Relaxed surfaces of AgRuF7 (P21/c)

Miller indices refer to the conventional cell with roughly a = 8.3 Å, b = 5.5 Å, c = 12.2 Å, beta = 112.0°. A slab's termination, or an adsorbate's site, needn't be the most stable one. Unless it was free, the lattice is the bulk crystal's, which may come from another functional.

A (100) slab (8 Ag, 56 F and 8 Ru atoms), relaxed in r2SCAN+rVV10:
72
Lattice="5.3487 0 0 0 11.8652 0 0 0 30.1836" pbc="T T F"
F 0.746 5.728 7.152
F 1.928 11.661 7.152
F 0.093 0.866 8.717
F 2.582 6.798 8.717
F 2.082 4.182 8.806
F 0.593 10.115 8.806
Ru 1.033 5.673 8.956
Ru 1.641 11.605 8.956
F 2.642 1.378 9.124
F 0.032 7.311 9.124
F 4.867 4.65 9.208
F 3.156 10.583 9.208
Ag 4.39 2.087 10.119
Ag 3.633 8.019 10.119
F 1.347 5.719 10.804
F 1.327 11.651 10.804
F 0.701 2.72 11.069
F 1.973 8.653 11.069
F 3.361 3.223 11.456
F 4.662 9.156 11.456
F 4.042 0.131 11.625
F 3.981 6.064 11.625
Ag 1.708 3.842 12.445
Ag 0.966 9.775 12.445
F 2.105 1.124 13.09
F 0.57 7.056 13.09
F 5.242 4.501 13.381
F 2.781 10.434 13.381
Ru 3.684 0.259 13.455
Ru 4.339 6.192 13.455
F 4.625 1.824 13.569
F 3.398 7.757 13.569
F 2.727 5.215 13.776
F 5.296 11.148 13.776
F 1.994 2.969 14.907
F 0.68 8.901 14.907
F 3.356 0.297 15.276
F 4.667 6.23 15.276
F 0.053 3.984 16.406
F 2.621 9.916 16.406
F 0.724 1.442 16.614
F 1.95 7.374 16.614
Ru 1.665 3.006 16.728
Ru 1.009 8.939 16.728
F 2.568 4.697 16.803
F 0.106 10.63 16.803
F 3.244 2.142 17.094
F 4.779 8.075 17.094
Ag 4.383 5.356 17.738
Ag 3.64 11.289 17.738
F 1.306 3.135 18.558
F 1.368 9.067 18.558
F 1.987 0.042 18.728
F 0.687 5.975 18.728
F 4.647 0.545 19.114
F 3.376 6.478 19.114
F 4.022 3.481 19.38
F 4.001 9.413 19.38
Ag 0.957 1.179 20.064
Ag 1.717 7.112 20.064
F 2.193 4.548 20.975
F 0.482 10.481 20.975
F 2.706 1.887 21.058
F 5.317 7.82 21.058
Ru 3.707 3.525 21.228
Ru 4.316 9.458 21.228
F 4.756 5.016 21.38
F 3.268 10.948 21.38
F 5.255 2.4 21.467
F 2.768 8.332 21.467
F 3.419 3.469 23.032
F 4.604 9.401 23.032

A (101) slab (12 Ag, 84 F and 12 Ru atoms), relaxed in r2SCAN+rVV10:
108
Lattice="5.3487 0 0 0 16.9763 0 0 0 32.1297" pbc="T T F"
F 1.993 14.99 7.105
F 0.128 16.607 8.047
F 2.672 0.283 8.243
F 3.964 5.443 8.343
Ru 1.669 15.695 8.761
Ag 4.437 1.303 8.882
F 0.633 6.953 9.105
F 3.476 7.89 9.206
F 0.621 14.276 9.229
F 0.75 2.393 9.251
F 3.182 14.894 9.446
F 3.385 2.943 9.471
Ru 4.386 6.447 9.835
F 0.62 9.735 9.752
Ag 1.752 3.971 10.069
F 1.302 16.536 10.397
F 5.28 4.903 10.593
F 2.774 5.762 10.646
F 2.579 11.318 10.615
F 0.066 12.071 10.803
F 4.005 0.219 11.029
F 4.753 7.341 11.428
Ru 1.007 10.487 11.373
Ag 3.612 13.031 11.378
F 2.08 1.795 11.855
F 4.609 2.615 11.949
F 1.99 9.031 11.88
F 1.956 14.027 11.944
F 4.808 9.842 12.121
F 4.642 14.634 12.092
Ru 3.654 1.193 12.592
F 1.98 4.266 12.659
Ag 0.942 15.62 12.731
F 1.428 11.348 12.989
F 5.262 0.467 13.32
F 2.74 16.645 13.306
F 0.035 5.852 13.53
F 2.541 6.679 13.547
F 4.03 11.99 13.599
Ag 4.368 7.721 13.971
F 3.338 2.078 14.18
Ru 1.649 5.134 14.262
F 0.676 8.726 14.546
F 0.578 13.554 14.498
F 3.388 14.352 14.59
F 3.348 9.353 14.659
F 0.713 3.685 14.873
F 3.228 4.523 14.98
Ru 4.346 12.913 15.187
Ag 1.699 10.337 15.281
F 0.706 16.015 15.323
F 1.299 6.061 15.84
F 5.27 11.378 15.874
F 2.739 12.147 15.883
F 2.608 0.66 16.242
F 0.076 1.429 16.25
F 4.048 6.745 16.286
Ag 3.647 2.469 16.844
F 4.64 13.768 16.802
Ru 1 16.87 16.938
F 2.119 8.284 17.146
F 4.633 9.121 17.253
F 1.999 3.454 17.467
F 1.958 15.43 17.535
F 4.671 4.08 17.58
F 4.768 16.229 17.627
Ru 3.697 7.673 17.864
F 2.008 10.729 17.945
Ag 0.978 5.085 18.156
F 1.317 0.816 18.525
F 2.805 6.127 18.579
F 5.311 6.954 18.596
F 0.085 12.34 18.805
F 2.607 13.138 18.819
F 3.918 1.459 19.137
Ag 4.405 14.163 19.394
F 3.366 8.54 19.467
Ru 1.692 11.614 19.533
F 0.539 2.964 20.005
F 0.704 15.149 20.033
F 3.356 3.775 20.246
F 0.737 10.192 20.176
F 3.391 15.756 20.18
F 3.266 11.011 20.27
F 0.593 5.466 20.698
Ag 1.735 16.752 20.747
Ru 4.34 2.319 20.753
F 1.341 12.587 21.096
F 5.281 0.736 21.323
F 2.767 1.488 21.511
F 2.573 7.044 21.48
F 0.067 7.903 21.534
F 4.044 13.247 21.728
Ag 3.594 8.834 22.057
Ru 0.96 6.358 22.292
F 4.727 3.071 22.374
F 1.961 9.862 22.655
F 2.164 14.888 22.678
F 1.87 4.916 22.92
F 4.596 10.413 22.874
F 4.724 15.507 22.895
F 4.713 5.854 23.023
Ag 0.909 11.503 23.243
Ru 3.677 14.088 23.363
F 1.383 7.363 23.783
F 2.674 12.523 23.881
F 5.218 13.176 24.077
F 3.352 14.793 25.019

A (001) slab (4 Ag, 28 F and 4 Ru atoms), relaxed in r2SCAN+rVV10:
36
Lattice="5.3487 0 0 0 8.3617 0 0 0 26.886" pbc="T T F"
F 3.507 5.01 7.211
F 0.723 4.648 7.783
F 4.354 2.696 8.156
Ru 4.476 4.467 8.648
F 4.573 6.236 9.265
F 2.857 4.263 9.68
F 0.076 3.881 10.233
Ag 1.744 2.575 10.368
F 3.333 1.341 10.459
F 0.675 0.878 10.744
Ag 4.4 8.062 11.046
F 2.567 6.979 11.334
F 0.071 6.313 11.831
F 2.035 4.549 12.179
F 4.603 2.859 12.627
Ru 1.678 6.226 12.861
F 2.095 2.126 13.072
F 4.048 0.411 13.414
F 1.3 7.951 13.472
F 3.253 6.236 13.814
Ru 3.67 2.135 14.024
F 0.745 5.502 14.258
F 3.312 3.812 14.707
F 5.277 2.049 15.055
F 2.781 1.382 15.552
Ag 0.948 0.299 15.839
F 4.673 7.483 16.141
F 2.015 7.02 16.426
Ag 3.604 5.786 16.517
F 5.271 4.48 16.653
F 2.491 4.099 17.206
F 0.775 2.126 17.62
Ru 0.872 3.895 18.237
F 0.994 5.665 18.729
F 4.625 3.714 19.103
F 1.841 3.352 19.675

A (102) slab (12 Ag, 84 F and 12 Ru atoms), relaxed in r2SCAN+rVV10:
108
Lattice="5.3487 0 0 0 23.9884 0 0 0 25.5133" pbc="T T F"
F 3.977 4.739 7.273
F 4.046 16.733 7.273
F 3.474 7.322 7.508
F 4.549 19.316 7.508
F 0.629 6.404 7.664
F 2.045 18.398 7.664
F 0.61 9.304 7.851
F 2.065 21.298 7.851
F 2.593 11.008 8.361
F 0.083 11.809 8.412
F 0.081 23.002 8.361
F 2.591 23.804 8.412
Ru 4.377 6.079 8.482
Ru 3.646 18.073 8.482
Ag 4.413 0.852 8.798
Ag 3.61 12.846 8.798
F 0.729 1.993 8.915
F 1.946 13.987 8.915
F 3.374 2.594 8.995
F 4.649 14.588 8.995
Ag 1.732 3.728 9.299
Ru 1.023 10.365 9.281
Ag 0.943 15.722 9.299
Ru 1.651 22.359 9.281
F 2.751 5.608 9.409
F 5.272 17.602 9.409
F 5.264 4.765 9.6
F 2.759 16.759 9.6
F 4.72 7.331 9.813
F 3.303 19.325 9.813
F 2 9.035 10.064
F 0.675 21.029 10.064
F 4.827 9.902 10.164
F 3.196 21.896 10.164
F 1.481 11.545 10.669
F 1.194 23.54 10.669
F 3.946 0.305 11.15
F 4.077 12.299 11.15
F 4.573 2.83 11.515
F 3.45 14.824 11.515
F 2.033 2.027 11.603
F 0.641 14.021 11.603
F 2.063 4.615 11.718
F 0.611 16.609 11.718
F 2.669 7.171 12.017
F 0.005 19.166 12.017
F 0.149 6.412 12.168
F 2.526 18.406 12.168
Ag 4.453 8.307 12.343
Ag 3.57 20.301 12.343
Ru 3.604 1.595 12.455
Ru 4.419 13.589 12.455
F 0.739 9.422 12.745
F 1.935 21.417 12.745
F 3.414 10.017 12.767
F 4.609 22.011 12.767
Ru 1.745 5.85 13.057
Ru 0.929 17.844 13.057
Ag 1.779 11.132 13.169
Ag 0.896 23.126 13.169
F 5.2 1.033 13.343
F 2.823 13.027 13.343
F 2.68 0.274 13.495
F 5.343 12.268 13.495
F 3.286 2.83 13.794
F 4.737 14.824 13.794
F 3.315 5.418 13.909
F 4.708 17.413 13.909
F 0.776 4.615 13.996
F 1.899 16.609 13.996
F 1.402 7.14 14.362
F 1.272 19.135 14.362
F 4.154 7.895 14.844
F 3.869 19.889 14.844
F 2.151 9.538 15.348
F 0.524 21.533 15.348
F 4.672 10.405 15.448
F 3.351 22.4 15.448
F 0.627 0.115 15.699
F 2.048 12.11 15.699
F 0.083 2.682 15.913
F 2.591 14.676 15.913
F 2.596 1.838 16.103
F 0.078 13.833 16.103
Ag 3.615 3.719 16.213
Ru 3.696 9.076 16.231
Ag 4.408 15.713 16.213
Ru 4.327 21.07 16.231
F 1.973 4.853 16.517
F 0.702 16.847 16.517
F 4.618 5.453 16.598
F 3.405 17.448 16.598
Ag 0.934 6.595 16.714
Ag 1.74 18.589 16.714
Ru 0.97 1.367 17.031
Ru 1.704 13.361 17.031
F 2.756 7.631 17.1
F 5.268 19.625 17.1
F 5.266 8.433 17.152
F 2.757 20.427 17.152
F 3.282 10.136 17.661
F 4.741 22.131 17.661
F 4.718 1.043 17.849
F 3.305 13.037 17.849
F 1.874 0.125 18.004
F 0.8 12.119 18.004
F 1.37 2.707 18.239
F 1.304 14.702 18.239

A (104) slab (20 Ag, 140 F and 20 Ru atoms), relaxed in r2SCAN+rVV10 with the first 122 atoms held:
180
Lattice="5.3487 0 0 0 39.6163 0 0 0 30.4533" pbc="T T F"
F 0.143 19.066 11.638
F 2.532 38.874 11.638
Ag 4.342 0.407 11.673
F 3.323 2.181 11.687
Ag 3.681 20.215 11.673
F 4.7 21.989 11.687
F 1.304 31.168 11.681
F 4.622 7.034 11.795
F 3.375 14.752 11.821
F 3.401 26.842 11.795
F 4.648 34.56 11.821
F 0.648 1.552 11.85
Ag 1.668 3.326 11.864
F 5.206 4.475 11.899
F 3.979 12.181 11.856
F 2.026 21.36 11.85
Ag 1.007 23.134 11.864
F 2.817 24.283 11.899
F 4.044 31.989 11.856
F 2.655 18.319 11.952
F 0.019 38.127 11.952
F 0.547 13.948 12.067
F 2.127 33.756 12.067
Ru 4.31 13.655 12.948
Ru 1.039 17.923 12.894
Ru 3.713 33.464 12.948
Ru 1.635 37.731 12.894
F 4.802 17.63 13.776
F 3.222 37.439 13.776
F 2.532 7.295 13.943
F 2.693 13.26 13.89
F 0.143 27.103 13.943
F 5.33 33.068 13.89
F 1.947 4.737 14.047
Ag 4.342 8.444 13.979
F 3.323 10.218 13.992
F 1.973 16.827 14.021
F 1.37 19.398 13.987
F 0.727 24.545 14.047
Ag 3.681 28.252 13.979
F 4.7 30.027 13.992
F 0.701 36.635 14.021
F 1.304 39.206 13.987
F 4.648 2.982 14.126
F 4.622 15.071 14.101
F 3.375 22.79 14.126
F 3.401 34.879 14.101
F 4.044 0.41 14.161
F 0.648 9.59 14.156
Ag 1.668 11.364 14.169
F 5.206 12.513 14.205
F 3.979 20.219 14.161
F 2.026 29.398 14.156
Ag 1.007 31.172 14.169
F 2.817 32.321 14.205
F 0.019 6.548 14.258
F 2.655 26.356 14.258
F 2.127 2.178 14.372
F 0.547 21.986 14.372
Ru 1.635 6.153 15.2
Ru 1.039 25.961 15.2
Ru 3.713 1.885 15.254
Ru 4.31 21.693 15.254
F 3.222 5.86 16.081
F 4.802 25.668 16.081
F 5.33 1.49 16.196
F 2.532 15.333 16.249
F 2.693 21.298 16.196
F 0.143 35.141 16.249
F 0.701 5.056 16.327
F 1.304 7.627 16.292
Ag 4.342 16.482 16.284
F 3.323 18.256 16.298
F 1.973 24.864 16.327
F 1.37 27.435 16.292
Ag 3.681 36.29 16.284
F 4.7 38.064 16.298
F 3.401 3.301 16.406
F 4.648 11.019 16.432
F 1.947 12.774 16.353
F 4.622 23.109 16.406
F 3.375 30.827 16.432
F 0.727 32.583 16.353
F 2.817 0.742 16.51
F 4.044 8.448 16.467
F 0.648 17.627 16.461
Ag 1.668 19.402 16.475
F 5.206 20.55 16.51
F 3.979 28.256 16.467
F 2.026 37.435 16.461
Ag 1.007 39.21 16.475
F 0.019 14.586 16.563
F 2.655 34.394 16.563
F 2.127 10.215 16.678
F 0.547 30.023 16.678
Ru 1.635 14.19 17.505
Ru 1.039 33.998 17.505
Ru 3.713 9.922 17.559
Ru 4.31 29.731 17.559
F 3.222 13.897 18.387
F 4.802 33.706 18.387
F 5.33 9.527 18.501
F 2.693 29.335 18.501
F 0.143 3.562 18.554
Ag 3.681 4.711 18.59
F 4.7 6.486 18.603
F 0.701 13.094 18.632
F 1.304 15.665 18.598
F 2.532 23.371 18.554
Ag 4.342 24.519 18.59
F 3.323 26.294 18.603
F 1.973 32.902 18.632
F 1.37 35.473 18.598
F 0.727 1.004 18.658
F 1.947 20.812 18.658
F 2.026 5.857 18.767
Ag 1.007 7.631 18.78
F 2.817 8.78 18.816
F 4.044 16.486 18.772
F 0.648 25.665 18.767
Ag 1.668 27.439 18.78
F 5.206 28.588 18.816
F 3.502 38.301 7.158
F 4.214 35.776 7.393
F 0.703 37.653 7.536
Ru 4.456 37.327 8.361
F 2.09 28.476 9.263
F 3.402 33.879 9.344
F 2.841 36.92 9.331
F 2.643 31.034 9.369
F 0.754 33.306 9.403
F 4.656 38.847 9.442
F 3.359 6.687 9.51
F 4.661 26.51 9.515
F 0.135 30.262 9.493
Ag 4.457 32.139 9.483
Ag 1.778 35.068 9.533
F 3.964 4.114 9.596
F 4.074 23.927 9.598
F 0.035 36.278 9.696
F 0.537 5.906 9.772
F 2.137 25.695 9.775
Ru 1.712 29.767 10.5
Ru 4.302 5.605 10.626
Ru 3.725 25.419 10.63
F 3.26 29.431 11.425
F 0.734 28.608 11.515
F 2.682 5.2 11.599
F 5.345 25.012 11.601
F 0.716 16.558 11.724
F 1.969 36.312 11.754
F 3.38 11.342 18.699
F 4.632 31.095 18.729
F 2.667 2.838 18.855
F 4.615 19.046 18.938
F 0.003 22.642 18.852
F 2.089 18.223 19.028
Ru 1.047 2.433 19.827
Ru 1.624 22.235 19.824
Ru 3.636 17.887 19.953
F 4.811 2.131 20.681
F 3.212 21.958 20.678
F 5.314 11.376 20.758
F 1.989 1.35 20.944
F 1.385 3.923 20.857
Ag 3.57 12.586 20.92
F 0.688 21.143 20.939
F 1.275 23.727 20.856
F 0.693 8.807 21.012
F 4.595 14.348 21.049
Ag 0.892 15.515 20.97
F 5.214 17.393 20.96
F 2.508 10.735 21.123
F 1.947 13.776 21.111
F 2.707 16.621 21.084
F 3.258 19.178 21.19
Ru 0.893 10.328 22.093
F 4.646 10.001 22.918
F 1.135 11.878 23.061
F 1.847 9.353 23.295

A (102) slab (12 Ag, 84 F and 12 Ru atoms), relaxed in r2SCAN+rVV10 with the first 64 atoms held:
108
Lattice="5.3487 0 0 0 23.9884 0 0 0 29.3207" pbc="T T F"
F 3.375 7.465 11.478
F 4.648 19.46 11.478
F 0.547 6.629 11.564
F 2.127 18.624 11.564
F 0.143 11.734 12.127
F 2.532 23.728 12.127
F 2.655 10.94 12.292
F 0.019 22.935 12.292
Ag 4.342 0.861 12.383
Ru 4.31 6.173 12.373
Ag 3.681 12.855 12.383
Ru 3.713 18.167 12.373
F 3.323 2.599 12.737
F 4.7 14.593 12.737
F 0.648 1.951 12.776
F 2.026 13.945 12.776
Ag 1.668 3.689 13.131
Ru 1.039 10.371 13.14
Ag 1.007 15.683 13.131
Ru 1.635 22.365 13.14
F 2.693 5.604 13.221
F 5.33 17.598 13.221
F 5.206 4.81 13.386
F 2.817 16.804 13.386
F 4.622 7.341 13.776
F 3.401 19.335 13.776
F 4.802 9.914 13.949
F 3.222 21.909 13.949
F 1.973 9.078 14.036
F 0.701 21.073 14.036
F 1.37 11.608 14.496
F 1.304 23.602 14.496
F 4.044 0.386 14.825
F 3.979 12.38 14.825
F 4.648 2.916 15.285
F 3.375 14.91 15.285
F 2.127 2.08 15.372
F 0.547 14.074 15.372
F 1.947 4.654 15.545
F 0.727 16.648 15.545
F 2.532 7.184 15.934
F 0.143 19.179 15.934
F 0.019 6.391 16.099
F 2.655 18.385 16.099
Ru 3.713 1.623 16.18
Ag 4.342 8.305 16.19
Ru 4.31 13.617 16.18
Ag 3.681 20.299 16.19
F 3.323 10.044 16.544
F 4.7 22.038 16.544
F 0.648 9.395 16.584
F 2.026 21.389 16.584
Ru 1.635 5.822 16.948
Ag 1.668 11.134 16.938
Ru 1.039 17.816 16.948
Ag 1.007 23.128 16.938
F 5.33 1.054 17.029
F 2.693 13.048 17.029
F 2.817 0.26 17.194
F 5.206 12.254 17.194
F 0.701 4.529 17.843
F 3.222 5.365 17.757
F 1.973 16.523 17.843
F 4.802 17.359 17.757
F 4.217 21.47 7.373
F 3.498 0.005 7.611
F 1.982 13.865 7.796
F 0.701 23.291 7.868
F 0.15 15.684 8.347
F 2.697 16.329 8.369
Ru 4.453 22.815 8.613
Ag 4.445 17.503 8.726
F 0.73 18.682 8.872
F 3.375 19.226 8.919
Ru 1.685 14.936 9.249
Ag 1.768 20.376 9.341
F 2.838 22.228 9.487
F 0.031 21.537 9.732
F 4.644 0.118 9.959
F 0.624 13.68 10.042
F 3.19 14.288 10.09
F 1.351 16.131 10.652
F 4.052 16.907 11.029
F 3.965 4.905 11.074
F 0.717 9.251 11.734
F 1.97 21.191 11.748
F 3.379 2.798 17.572
F 4.632 14.738 17.587
F 1.384 19.083 18.247
F 1.297 7.081 18.292
F 3.997 7.856 18.668
F 2.158 9.698 19.23
F 4.725 10.307 19.277
F 0.705 23.87 19.361
F 5.319 2.451 19.589
F 2.512 1.758 19.833
Ag 3.581 3.61 19.98
Ru 3.664 9.05 20.071
F 1.974 4.76 20.401
F 4.618 5.305 20.45
Ag 0.904 6.483 20.594
Ru 0.897 1.172 20.708
F 2.652 7.658 20.951
F 5.199 8.303 20.972
F 4.648 0.696 21.453
F 3.367 10.121 21.524
F 1.851 23.982 21.709
F 1.133 2.516 21.947

A (100) slab (12 Ag, 84 F and 12 Ru atoms), relaxed in r2SCAN+rVV10 with the first 40 atoms held:
108
Lattice="5.3487 0 0 0 11.8652 0 0 0 37.8812" pbc="T T F"
F 1.947 3.001 14.908
F 0.727 8.934 14.908
F 3.401 0.264 15.276
F 4.622 6.197 15.276
F 0.019 3.977 16.448
F 2.655 9.91 16.448
F 0.701 1.43 16.59
F 1.973 7.363 16.59
Ru 1.635 2.997 16.733
Ru 1.039 8.929 16.733
F 2.532 4.692 16.831
F 0.143 10.625 16.831
F 3.222 2.127 17.06
F 4.802 8.06 17.06
Ag 4.342 5.387 17.746
Ag 3.681 11.32 17.746
F 1.304 3.075 18.567
F 1.37 9.008 18.567
F 2.026 0.038 18.748
F 0.648 5.97 18.748
F 4.7 0.561 19.133
F 3.323 6.493 19.133
F 4.044 3.456 19.315
F 3.979 9.389 19.315
Ag 1.007 1.144 20.135
Ag 1.668 7.076 20.135
F 2.127 4.404 20.821
F 0.547 10.337 20.821
F 2.817 1.839 21.051
Ru 3.713 3.535 21.148
F 5.206 7.772 21.051
Ru 4.31 9.467 21.148
F 4.648 5.101 21.291
F 3.375 11.033 21.291
F 5.33 2.554 21.433
F 2.693 8.486 21.433
F 0.727 0.334 22.605
F 1.947 6.267 22.605
F 3.401 3.53 22.974
F 4.622 9.462 22.974
F 0.769 5.718 7.139
F 1.906 11.651 7.139
F 0.079 0.858 8.709
F 2.596 6.791 8.709
F 2.093 4.177 8.806
F 0.581 10.109 8.806
Ru 1.045 5.669 8.945
Ru 1.63 11.601 8.945
F 2.629 1.376 9.102
F 0.045 7.309 9.102
F 4.877 4.648 9.191
F 3.146 10.581 9.191
Ag 4.373 2.087 10.103
Ag 3.65 8.019 10.103
F 1.345 5.72 10.795
F 1.329 11.652 10.795
F 0.686 2.708 11.057
F 1.988 8.641 11.057
F 3.344 3.219 11.446
F 4.679 9.152 11.446
F 4.038 0.136 11.615
F 3.985 6.069 11.615
Ag 1.687 3.833 12.433
Ag 0.987 9.765 12.433
F 2.117 1.117 13.111
F 0.557 7.049 13.111
Ru 3.702 0.252 13.449
F 5.22 4.492 13.37
Ru 4.321 6.184 13.449
F 2.803 10.425 13.37
F 4.637 1.82 13.566
F 3.386 7.753 13.566
F 2.702 5.214 13.751
F 5.321 11.147 13.751
F 2.647 1.317 24.13
F 0.028 7.249 24.13
F 0.712 4.711 24.315
F 1.962 10.644 24.315
Ru 1.028 0.347 24.432
Ru 1.647 6.279 24.432
F 0.128 2.039 24.512
F 2.546 7.971 24.512
F 3.232 5.414 24.77
F 4.791 11.347 24.77
Ag 3.661 2.699 25.448
Ag 4.362 8.631 25.448
F 1.364 0.462 26.266
F 1.311 6.395 26.266
F 2.004 3.312 26.436
F 0.67 9.244 26.436
F 4.662 3.823 26.825
F 3.361 9.755 26.825
F 4.003 0.811 27.087
F 4.02 6.744 27.087
Ag 0.976 4.445 27.778
Ag 1.699 10.377 27.778
F 0.472 1.883 28.69
F 2.202 7.816 28.69
F 2.719 5.155 28.78
F 5.304 11.088 28.78
Ru 4.304 0.863 28.937
Ru 3.719 6.795 28.937
F 3.255 2.354 29.076
F 4.768 8.287 29.076
F 5.27 5.673 29.173
F 2.753 11.605 29.173
F 4.58 0.813 30.743
F 3.443 6.746 30.743

A (100) slab with CO added as an adsorbate (8 Ag, 1 C, 56 F, 1 O and 8 Ru atoms), relaxed in r2SCAN+rVV10 with the first 58 atoms held:
74
Lattice="5.3487 0 0 0 11.8652 0 0 0 30.1836" pbc="T T F"
F 0.746 5.728 5.902
F 1.928 11.66 5.902
F 0.093 0.866 7.467
F 2.581 6.798 7.467
F 2.082 4.182 7.556
F 0.593 10.115 7.556
Ru 1.033 5.673 7.706
Ru 1.641 11.605 7.706
F 2.642 1.378 7.875
F 0.032 7.311 7.875
F 4.867 4.65 7.959
F 3.156 10.583 7.959
Ag 4.39 2.087 8.87
Ag 3.633 8.019 8.87
F 1.347 5.719 9.555
F 1.327 11.651 9.555
F 0.701 2.72 9.82
F 1.973 8.652 9.82
F 3.361 3.223 10.206
F 4.662 9.156 10.206
F 4.042 0.131 10.376
F 3.981 6.064 10.376
Ag 1.708 3.842 11.195
Ag 0.966 9.775 11.195
F 2.105 1.124 11.84
F 0.57 7.056 11.84
F 5.242 4.501 12.131
F 2.781 10.434 12.131
Ru 3.684 0.26 12.205
Ru 4.339 6.192 12.205
F 4.625 1.824 12.32
F 3.398 7.757 12.32
F 2.727 5.215 12.527
F 5.296 11.148 12.527
F 1.994 2.968 13.657
F 0.68 8.901 13.657
F 3.356 0.297 14.026
F 4.667 6.23 14.026
F 0.053 3.983 15.156
F 2.621 9.916 15.156
F 0.725 1.442 15.363
F 1.95 7.374 15.363
Ru 1.665 3.006 15.478
Ru 1.009 8.939 15.478
F 2.568 4.697 15.552
F 0.106 10.63 15.552
F 3.245 2.142 15.844
F 4.778 8.075 15.844
Ag 4.384 5.356 16.488
Ag 3.639 11.289 16.488
F 1.307 3.135 17.307
F 1.368 9.067 17.307
F 1.987 0.042 17.477
F 0.687 5.975 17.477
F 4.647 0.545 17.864
F 3.376 6.478 17.864
F 4.022 3.481 18.129
F 4.001 9.413 18.129
Ag 0.958 1.125 18.833
Ag 1.801 6.766 19.062
F 2.811 1.662 19.745
F 2.014 4.22 19.709
F 2.419 10.537 19.928
Ru 3.638 3.367 19.96
F 0.353 8.806 20.009
Ru 4.036 9.655 20.011
F 4.951 11.258 20.045
F 5.286 2.431 20.219
F 4.454 5.004 20.171
F 3.218 7.914 20.211
C 0.739 6.639 20.875
F 3.318 3.254 21.761
F 4.022 9.695 21.847
O 0.44 6.665 21.955

A (100) slab with CO added as an adsorbate (8 Ag, 1 C, 56 F, 1 O and 8 Ru atoms), relaxed in r2SCAN+rVV10 with the first 58 atoms held:
74
Lattice="5.3487 0 0 0 11.8652 0 0 0 30.1836" pbc="T T F"
F 0.746 5.728 5.902
F 1.928 11.66 5.902
F 0.093 0.866 7.467
F 2.581 6.798 7.467
F 2.082 4.182 7.556
F 0.593 10.115 7.556
Ru 1.033 5.673 7.706
Ru 1.641 11.605 7.706
F 2.642 1.378 7.875
F 0.032 7.311 7.875
F 4.867 4.65 7.959
F 3.156 10.583 7.959
Ag 4.39 2.087 8.87
Ag 3.633 8.019 8.87
F 1.347 5.719 9.555
F 1.327 11.651 9.555
F 0.701 2.72 9.82
F 1.973 8.652 9.82
F 3.361 3.223 10.206
F 4.662 9.156 10.206
F 4.042 0.131 10.376
F 3.981 6.064 10.376
Ag 1.708 3.842 11.195
Ag 0.966 9.775 11.195
F 2.105 1.124 11.84
F 0.57 7.056 11.84
F 5.242 4.501 12.131
F 2.781 10.434 12.131
Ru 3.684 0.26 12.205
Ru 4.339 6.192 12.205
F 4.625 1.824 12.32
F 3.398 7.757 12.32
F 2.727 5.215 12.527
F 5.296 11.148 12.527
F 1.994 2.968 13.657
F 0.68 8.901 13.657
F 3.356 0.297 14.026
F 4.667 6.23 14.026
F 0.053 3.983 15.156
F 2.621 9.916 15.156
F 0.725 1.442 15.363
F 1.95 7.374 15.363
Ru 1.665 3.006 15.478
Ru 1.009 8.939 15.478
F 2.568 4.697 15.552
F 0.106 10.63 15.552
F 3.245 2.142 15.844
F 4.778 8.075 15.844
Ag 4.384 5.356 16.488
Ag 3.639 11.289 16.488
F 1.307 3.135 17.307
F 1.368 9.067 17.307
F 1.987 0.042 17.477
F 0.687 5.975 17.477
F 4.647 0.545 17.864
F 3.376 6.478 17.864
F 4.022 3.481 18.129
F 4.001 9.413 18.129
Ag 0.954 1.162 18.821
Ag 1.722 7.078 18.872
F 2.101 4.377 19.661
F 0.529 10.481 19.698
F 2.749 1.795 19.776
F 5.261 7.827 19.779
Ru 3.672 3.467 19.966
Ru 4.334 9.499 19.968
F 3.34 11.027 20.125
F 5.267 2.417 20.225
F 4.626 5.021 20.159
F 2.747 8.457 20.212
C 1.519 6.273 21.53
F 3.341 3.403 21.767
F 4.645 9.431 21.773
O 1.251 5.936 22.568

A (100) slab with CO added as an adsorbate (8 Ag, 1 C, 56 F, 1 O and 8 Ru atoms, net moment 0.6 μB), relaxed in r2SCAN+rVV10 with the first 58 atoms held:
74
Lattice="5.3487 0 0 0 11.8652 0 0 0 30.1836" pbc="T T F"
F 0.746 5.728 5.902
F 1.928 11.66 5.902
F 0.093 0.866 7.467
F 2.581 6.798 7.467
F 2.082 4.182 7.556
F 0.593 10.115 7.556
Ru 1.033 5.673 7.706
Ru 1.641 11.605 7.706
F 2.642 1.378 7.875
F 0.032 7.311 7.875
F 4.867 4.65 7.959
F 3.156 10.583 7.959
Ag 4.39 2.087 8.87
Ag 3.633 8.019 8.87
F 1.347 5.719 9.555
F 1.327 11.651 9.555
F 0.701 2.72 9.82
F 1.973 8.652 9.82
F 3.361 3.223 10.206
F 4.662 9.156 10.206
F 4.042 0.131 10.376
F 3.981 6.064 10.376
Ag 1.708 3.842 11.195
Ag 0.966 9.775 11.195
F 2.105 1.124 11.84
F 0.57 7.056 11.84
F 5.242 4.501 12.131
F 2.781 10.434 12.131
Ru 3.684 0.26 12.205
Ru 4.339 6.192 12.205
F 4.625 1.824 12.32
F 3.398 7.757 12.32
F 2.727 5.215 12.527
F 5.296 11.148 12.527
F 1.994 2.968 13.657
F 0.68 8.901 13.657
F 3.356 0.297 14.026
F 4.667 6.23 14.026
F 0.053 3.983 15.156
F 2.621 9.916 15.156
F 0.725 1.442 15.363
F 1.95 7.374 15.363
Ru 1.665 3.006 15.478
Ru 1.009 8.939 15.478
F 2.568 4.697 15.552
F 0.106 10.63 15.552
F 3.245 2.142 15.844
F 4.778 8.075 15.844
Ag 4.384 5.356 16.488
Ag 3.639 11.289 16.488
F 1.307 3.135 17.307
F 1.368 9.067 17.307
F 1.987 0.042 17.477
F 0.687 5.975 17.477
F 4.647 0.545 17.864
F 3.376 6.478 17.864
F 4.022 3.481 18.129
F 4.001 9.413 18.129
Ag 1.701 7.204 18.781
Ag 0.971 1.09 18.854
F 0.485 10.512 19.731
F 2.722 1.815 19.842
F 5.284 7.888 19.89
Ru 3.755 3.416 19.974
Ru 4.293 9.516 19.978
F 3.266 11.039 20.092
F 4.63 4.994 20.33
F 2.738 8.44 20.256
F 0.056 2.17 20.398
F 4.557 9.55 21.807
O 3.264 3.259 22.062
F 3.474 1.065 22.319
C 3.166 2.249 22.7
F 2.72 2.244 23.916
